Relaxed structures: P63/mmc GaSe(0001) on P4/nmm BiOBr(001)

6 cells of GaSe(0001) on 5 of BiOBr(001), with [11-20] along [100]; the film is strained by +4.5% and +0.5% in the plane and −1.2% along its normal. The learned potential PET-MAD placed the film on the substrate, for up to three pairs of terminations. DFT then relaxed up to 6 Å on each side of the interface, with the rest of the substrate held and the rest of the film rigid, and the same atoms of each slab alone.

The interface (30 Bi, 30 Br, 36 Ga, 30 O and 36 Se atoms), relaxed in r2SCAN+rVV10:
162
Lattice="3.9257 0 0 0 19.6285 0 0 0 60.48" pbc="T T F"
Br 1.959 0.004 7.314
Br 1.959 3.93 7.314
Br 1.959 7.856 7.314
Br 1.959 11.782 7.314
Br 1.959 15.707 7.314
Bi 3.92 1.962 8.908
Bi 3.92 5.888 8.908
Bi 3.92 9.813 8.908
Bi 3.92 13.739 8.908
Bi 3.92 17.665 8.908
O 3.923 0.003 10.149
O 1.96 1.964 10.149
O 3.923 3.929 10.149
O 1.96 5.89 10.149
O 3.923 7.854 10.149
O 1.96 9.815 10.149
O 3.923 11.78 10.149
O 1.96 13.741 10.149
O 3.923 15.706 10.149
O 1.96 17.667 10.149
Bi 1.96 0.003 11.395
Bi 1.96 3.929 11.395
Bi 1.96 7.854 11.395
Bi 1.96 11.78 11.395
Bi 1.96 15.706 11.395
Br 0 1.963 12.935
Br 0 5.889 12.935
Br 0 9.814 12.935
Br 0 13.74 12.935
Br 0 17.666 12.935
Br 1.963 0 15.489
Br 1.963 3.926 15.489
Br 1.963 7.851 15.489
Br 1.963 11.777 15.489
Br 1.963 15.703 15.489
Bi 0 1.963 17.036
Bi 0 5.889 17.036
Bi 0 9.814 17.036
Bi 0 13.74 17.036
Bi 0 17.666 17.036
O 0 0 18.285
O 1.963 1.963 18.285
O 0 3.926 18.285
O 1.963 5.889 18.285
O 0 7.851 18.285
O 1.963 9.814 18.285
O 0 11.777 18.285
O 1.963 13.74 18.285
O 0 15.703 18.285
O 1.963 17.666 18.285
Bi 1.963 0 19.534
Bi 1.963 3.926 19.534
Bi 1.963 7.851 19.534
Bi 1.963 11.777 19.534
Bi 1.963 15.703 19.534
Br 0 1.963 21.081
Br 0 5.889 21.081
Br 0 9.814 21.081
Br 0 13.74 21.081
Br 0 17.666 21.081
Br 1.963 0 23.635
Br 1.963 3.926 23.635
Br 1.963 7.851 23.635
Br 1.963 11.777 23.635
Br 1.963 15.703 23.635
Bi 3.924 1.962 25.184
Bi 3.923 5.881 25.181
Bi 3.924 9.809 25.176
Bi 3.924 13.744 25.175
Bi 3.925 17.672 25.181
O 3.922 0.002 26.421
O 1.962 1.963 26.419
O 0.002 3.923 26.423
O 1.964 5.885 26.418
O 3.922 7.847 26.418
O 1.957 9.812 26.415
O 3.925 11.777 26.416
O 1.966 13.743 26.414
O 0.002 15.705 26.418
O 1.959 17.67 26.417
Bi 1.967 0.002 27.669
Bi 1.956 3.924 27.668
Bi 1.964 7.848 27.659
Bi 1.962 11.779 27.653
Bi 1.959 15.706 27.658
Br 3.924 1.96 29.239
Br 0.024 5.87 29.232
Br 3.884 9.803 29.211
Br 0.038 13.752 29.217
Br 3.902 17.684 29.227
Se 2.874 0.291 32.635
Se 0.928 3.582 32.64
Se 2.869 6.862 32.663
Se 0.939 10.125 32.69
Se 2.865 13.377 32.683
Se 0.931 16.639 32.662
Ga 0.914 1.369 33.753
Ga 2.887 4.647 33.764
Ga 0.912 7.916 33.786
Ga 2.895 11.183 33.8
Ga 0.908 14.445 33.789
Ga 2.89 17.72 33.767
Ga 0.918 1.368 36.2
Ga 2.884 4.64 36.206
Ga 0.917 7.91 36.217
Ga 2.885 11.181 36.224
Ga 0.916 14.452 36.218
Ga 2.884 17.724 36.207
Se 2.882 0.3 37.326
Se 0.919 3.571 37.326
Se 2.882 6.843 37.326
Se 0.919 10.114 37.326
Se 2.882 13.386 37.326
Se 0.919 16.657 37.326
Se 0.923 1.356 40.562
Se 2.886 4.628 40.562
Se 0.923 7.899 40.562
Se 2.886 11.171 40.562
Se 0.923 14.442 40.562
Se 2.886 17.713 40.562
Ga 2.886 0.288 41.684
Ga 0.923 3.56 41.684
Ga 2.886 6.831 41.684
Ga 0.923 10.102 41.684
Ga 2.886 13.374 41.684
Ga 0.923 16.645 41.684
Ga 2.884 0.292 44.122
Ga 0.921 3.563 44.122
Ga 2.884 6.835 44.122
Ga 0.921 10.106 44.122
Ga 2.884 13.378 44.122
Ga 0.921 16.649 44.122
Se 0.921 1.36 45.242
Se 2.884 4.631 45.242
Se 0.921 7.903 45.242
Se 2.884 11.174 45.242
Se 0.921 14.445 45.242
Se 2.884 17.717 45.242
Se 2.883 0.303 48.481
Se 0.92 3.574 48.481
Se 2.883 6.845 48.481
Se 0.92 10.117 48.481
Se 2.883 13.388 48.481
Se 0.92 16.66 48.481
Ga 0.92 1.37 49.6
Ga 2.882 4.642 49.6
Ga 0.92 7.913 49.6
Ga 2.882 11.184 49.6
Ga 0.92 14.456 49.6
Ga 2.882 17.727 49.6
Ga 0.921 1.371 52.044
Ga 2.884 4.642 52.044
Ga 0.921 7.913 52.044
Ga 2.884 11.185 52.044
Ga 0.921 14.456 52.044
Ga 2.884 17.728 52.044
Se 2.885 0.302 53.165
Se 0.922 3.573 53.165
Se 2.885 6.845 53.165
Se 0.922 10.116 53.165
Se 2.885 13.388 53.165
Se 0.922 16.659 53.165

The strained slab of P63/mmc GaSe(0001) alone (36 Ga and 36 Se atoms), relaxed in r2SCAN+rVV10:
72
Lattice="3.9257 0 0 0 19.6285 0 0 0 33.6" pbc="T T F"
Se 2.884 0.299 6.538
Se 0.921 3.571 6.538
Se 2.884 6.842 6.538
Se 0.921 10.114 6.538
Se 2.884 13.385 6.538
Se 0.921 16.657 6.538
Ga 0.92 1.368 7.66
Ga 2.882 4.64 7.66
Ga 0.92 7.911 7.66
Ga 2.882 11.183 7.66
Ga 0.92 14.454 7.66
Ga 2.882 17.725 7.66
Ga 0.918 1.368 10.103
Ga 2.881 4.639 10.103
Ga 0.918 7.911 10.103
Ga 2.881 11.182 10.103
Ga 0.918 14.453 10.103
Ga 2.881 17.725 10.103
Se 2.881 0.3 11.223
Se 0.919 3.572 11.223
Se 2.881 6.843 11.223
Se 0.919 10.115 11.223
Se 2.881 13.386 11.223
Se 0.919 16.658 11.223
Se 0.922 1.357 14.459
Se 2.885 4.628 14.459
Se 0.922 7.9 14.459
Se 2.885 11.171 14.459
Se 0.922 14.442 14.459
Se 2.885 17.714 14.459
Ga 2.885 0.288 15.581
Ga 0.922 3.56 15.581
Ga 2.885 6.831 15.581
Ga 0.922 10.103 15.581
Ga 2.885 13.374 15.581
Ga 0.922 16.645 15.581
Ga 2.883 0.292 18.019
Ga 0.92 3.564 18.019
Ga 2.883 6.835 18.019
Ga 0.92 10.107 18.019
Ga 2.883 13.378 18.019
Ga 0.92 16.649 18.019
Se 0.921 1.36 19.139
Se 2.884 4.632 19.139
Se 0.921 7.903 19.139
Se 2.884 11.175 19.139
Se 0.921 14.446 19.139
Se 2.884 17.717 19.139
Se 2.882 0.303 22.378
Se 0.919 3.574 22.378
Se 2.882 6.846 22.378
Se 0.919 10.117 22.378
Se 2.882 13.389 22.378
Se 0.919 16.66 22.378
Ga 0.919 1.371 23.497
Ga 2.882 4.642 23.497
Ga 0.919 7.913 23.497
Ga 2.882 11.185 23.497
Ga 0.919 14.456 23.497
Ga 2.882 17.728 23.497
Ga 0.921 1.371 25.941
Ga 2.883 4.642 25.941
Ga 0.921 7.914 25.941
Ga 2.883 11.185 25.941
Ga 0.921 14.457 25.941
Ga 2.883 17.728 25.941
Se 2.884 0.302 27.062
Se 0.922 3.574 27.062
Se 2.884 6.845 27.062
Se 0.922 10.117 27.062
Se 2.884 13.388 27.062
Se 0.922 16.66 27.062
